Relaxed point defects in CuVO3 (R-3)

Each is one defect in a periodic cell, named by the atoms that it adds and removes. Nearby atoms may have rearranged, and its site needn't be the most stable one. Unless it was free, the lattice is the bulk crystal's, which may come from another functional.

Sn in place of one V atom (Cu16O48SnV15, charge -1), loosely relaxed in r2SCAN:
80
Lattice="-4.9287 -8.5367 0 -9.8574 0 0 -4.9287 -2.8456 -9.3726" pbc="T T T"
V -14.785 -8.538 -9.078
V -9.837 -8.534 -9.074
V -12.324 -4.289 -9.075
V -7.404 -4.253 -9.071
O -8.91 -9.85 -8.293
O -13.84 -9.828 -8.288
O -16.377 -8.704 -8.29
O -11.442 -8.684 -8.299
O -14.13 -7.071 -8.3
O -9.18 -7.067 -8.296
O -11.388 -5.585 -8.288
O -6.475 -5.571 -8.299
O -13.93 -4.432 -8.292
O -8.998 -4.414 -8.287
O -11.653 -2.82 -8.306
O -6.723 -2.792 -8.294
Cu -12.318 -7.126 -7.384
Cu -7.382 -7.108 -7.383
Cu -9.863 -2.831 -7.388
Cu -4.924 -2.844 -7.404
Cu -17.252 -9.978 -6.692
Cu -12.32 -9.952 -6.689
Cu -14.798 -5.688 -6.694
Cu -9.861 -5.695 -6.704
O -15.465 -9.992 -5.769
O -10.521 -9.94 -5.752
O -13.188 -8.388 -5.771
O -8.235 -8.362 -5.804
O -15.71 -7.22 -5.773
O -10.786 -7.221 -5.782
O -12.983 -5.763 -5.795
O -8.071 -5.734 -5.772
O -10.716 -4.117 -5.785
O -5.853 -4.14 -5.759
O -13.21 -3.001 -5.765
O -8.356 -2.949 -5.8
V -14.791 -8.535 -4.984
V -9.804 -8.468 -4.978
V -12.288 -4.347 -4.981
V -7.477 -4.253 -4.978
V -12.331 -7.146 -4.407
V -7.368 -7.103 -4.41
V -9.879 -2.829 -4.409
Sn -4.93 -2.845 -4.379
O -8.985 -7.211 -3.653
O -11.601 -5.688 -3.666
O -8.981 -4.175 -3.655
O -11.412 -8.416 -3.62
O -6.451 -8.413 -3.619
O -13.92 -7.281 -3.614
O -6.719 -5.671 -3.625
O -11.441 -2.982 -3.62
O -9.207 -1.376 -3.624
O -3.841 -4.277 -3.529
O -6.715 -3.067 -3.528
O -4.227 -1.186 -3.535
Cu -9.856 -5.687 -2.677
Cu -4.941 -5.725 -2.666
Cu -7.42 -1.389 -2.666
Cu -2.426 -1.411 -2.663
Cu -14.791 -8.539 -1.991
Cu -9.87 -8.52 -1.988
Cu -12.301 -4.267 -1.988
Cu -7.396 -4.291 -1.987
O -12.983 -8.59 -1.08
O -10.699 -6.976 -1.076
O -5.78 -6.947 -1.082
O -13.228 -5.815 -1.055
O -8.314 -5.775 -1.077
O -10.551 -4.315 -1.068
O -5.565 -4.316 -1.061
O -8.279 -2.701 -1.061
O -3.336 -2.664 -1.068
O -5.879 -1.553 -1.067
O -10.807 -1.535 -1.084
O -8.062 -8.55 -1.046
V -12.31 -7.128 -0.293
V -7.381 -7.093 -0.29
V -9.874 -2.843 -0.291
V -4.924 -2.842 -0.291

Sn in place of one V atom (Cu16O48SnV15, charge +1), loosely relaxed in r2SCAN:
80
Lattice="-4.9287 -8.5367 0 -9.8574 0 0 -4.9287 -2.8456 -9.3726" pbc="T T T"
V -14.781 -8.55 -9.068
V -9.818 -8.523 -9.052
V -12.329 -4.3 -9.063
V -7.399 -4.243 -9.053
O -8.899 -9.861 -8.292
O -13.837 -9.829 -8.287
O -16.373 -8.716 -8.301
O -11.429 -8.681 -8.293
O -14.141 -7.075 -8.313
O -9.162 -7.066 -8.278
O -11.386 -5.59 -8.286
O -6.469 -5.564 -8.297
O -13.934 -4.441 -8.295
O -8.994 -4.407 -8.28
O -11.661 -2.827 -8.31
O -6.708 -2.778 -8.291
Cu -12.33 -7.122 -7.387
Cu -7.368 -7.118 -7.377
Cu -4.918 -2.853 -7.384
Cu -9.865 -2.827 -7.382
Cu -17.267 -9.976 -6.705
Cu -12.299 -9.954 -6.704
Cu -14.805 -5.676 -6.7
Cu -9.852 -5.697 -6.709
O -15.482 -9.998 -5.783
O -13.192 -8.396 -5.78
O -8.236 -8.366 -5.796
O -15.721 -7.214 -5.783
O -10.784 -7.224 -5.788
O -12.997 -5.768 -5.806
O -8.063 -5.727 -5.772
O -10.726 -4.119 -5.799
O -8.354 -2.935 -5.804
O -10.516 -9.942 -5.719
O -5.852 -4.124 -5.736
O -13.222 -3.002 -5.744
V -14.8 -8.54 -5.007
V -9.801 -8.46 -4.989
V -12.293 -4.357 -5.003
V -7.483 -4.242 -4.99
V -12.335 -7.161 -4.403
V -7.37 -7.091 -4.397
V -9.899 -2.83 -4.406
Sn -4.932 -2.843 -4.336
O -8.989 -7.2 -3.654
O -11.608 -5.698 -3.688
O -8.997 -4.177 -3.673
O -11.413 -8.423 -3.613
O -6.45 -8.405 -3.622
O -13.924 -7.295 -3.621
O -6.727 -5.659 -3.608
O -11.461 -2.998 -3.619
O -9.228 -1.379 -3.636
O -3.855 -4.302 -3.49
O -6.734 -3.056 -3.485
O -4.212 -1.179 -3.488
Cu -9.869 -5.668 -2.677
Cu -4.942 -5.74 -2.651
Cu -7.437 -1.382 -2.659
Cu -2.418 -1.402 -2.658
Cu -14.788 -8.54 -2.003
Cu -9.873 -8.527 -2.009
Cu -12.292 -4.253 -2.024
Cu -7.381 -4.308 -2.007
O -12.978 -8.604 -1.099
O -10.685 -6.994 -1.087
O -5.763 -6.932 -1.094
O -13.207 -5.816 -1.055
O -8.302 -5.76 -1.074
O -10.566 -4.319 -1.085
O -8.286 -2.713 -1.063
O -3.33 -2.654 -1.061
O -5.87 -1.557 -1.067
O -10.812 -1.527 -1.094
O -8.053 -8.533 -1.035
O -5.549 -4.311 -1.047
V -12.301 -7.14 -0.314
V -7.362 -7.079 -0.306
V -9.885 -2.85 -0.314
V -4.918 -2.832 -0.293

Sn in place of one V atom (Cu16O48SnV15, atomic moments summing to 1.1 μB), loosely relaxed in r2SCAN:
80
Lattice="-4.9287 -8.5367 0 -9.8574 0 0 -4.9287 -2.8456 -9.3726" pbc="T T T"
V -14.783 -8.545 -9.072
V -9.828 -8.529 -9.066
V -12.33 -4.29 -9.067
V -7.403 -4.246 -9.061
O -8.909 -9.853 -8.293
O -13.839 -9.828 -8.287
O -16.373 -8.708 -8.292
O -11.436 -8.682 -8.299
O -14.134 -7.073 -8.306
O -9.176 -7.064 -8.287
O -11.391 -5.586 -8.287
O -6.473 -5.565 -8.297
O -13.934 -4.432 -8.291
O -8.998 -4.41 -8.284
O -11.66 -2.822 -8.3
O -6.715 -2.784 -8.295
Cu -12.324 -7.128 -7.385
Cu -7.374 -7.113 -7.383
Cu -9.862 -2.828 -7.388
Cu -4.919 -2.847 -7.392
Cu -17.254 -9.984 -6.695
Cu -12.303 -9.96 -6.695
Cu -14.8 -5.688 -6.697
Cu -9.853 -5.703 -6.706
O -15.462 -10.004 -5.774
O -13.183 -8.398 -5.775
O -8.234 -8.377 -5.803
O -15.713 -7.227 -5.779
O -10.784 -7.23 -5.786
O -12.988 -5.766 -5.795
O -8.061 -5.739 -5.775
O -10.712 -4.127 -5.796
O -8.347 -2.95 -5.801
O -10.512 -9.951 -5.733
O -5.843 -4.143 -5.742
O -13.209 -3.006 -5.744
V -14.79 -8.542 -4.995
V -9.798 -8.469 -4.987
V -12.276 -4.357 -4.993
V -7.473 -4.256 -4.982
V -12.328 -7.16 -4.405
V -7.365 -7.104 -4.408
Sn -4.92 -2.855 -4.351
V -9.876 -2.833 -4.41
O -8.983 -7.213 -3.656
O -11.592 -5.699 -3.676
O -8.981 -4.182 -3.662
O -11.405 -8.427 -3.613
O -6.445 -8.416 -3.622
O -13.917 -7.294 -3.616
O -6.717 -5.675 -3.62
O -11.442 -2.997 -3.618
O -9.208 -1.385 -3.625
O -3.839 -4.298 -3.492
O -6.715 -3.07 -3.51
O -4.214 -1.188 -3.503
Cu -9.854 -5.686 -2.675
Cu -4.943 -5.741 -2.661
Cu -7.426 -1.395 -2.661
Cu -2.415 -1.409 -2.66
Cu -14.787 -8.538 -1.992
Cu -9.871 -8.528 -2.004
Cu -12.291 -4.254 -2.019
Cu -7.391 -4.293 -1.994
O -12.981 -8.594 -1.087
O -10.687 -6.991 -1.083
O -5.77 -6.936 -1.096
O -13.214 -5.809 -1.055
O -8.313 -5.765 -1.08
O -10.571 -4.317 -1.072
O -5.563 -4.311 -1.058
O -8.285 -2.702 -1.062
O -3.335 -2.66 -1.066
O -5.879 -1.553 -1.067
O -10.816 -1.529 -1.094
O -8.061 -8.542 -1.042
V -12.307 -7.132 -0.299
V -7.372 -7.083 -0.299
V -9.881 -2.843 -0.3
V -4.924 -2.838 -0.29
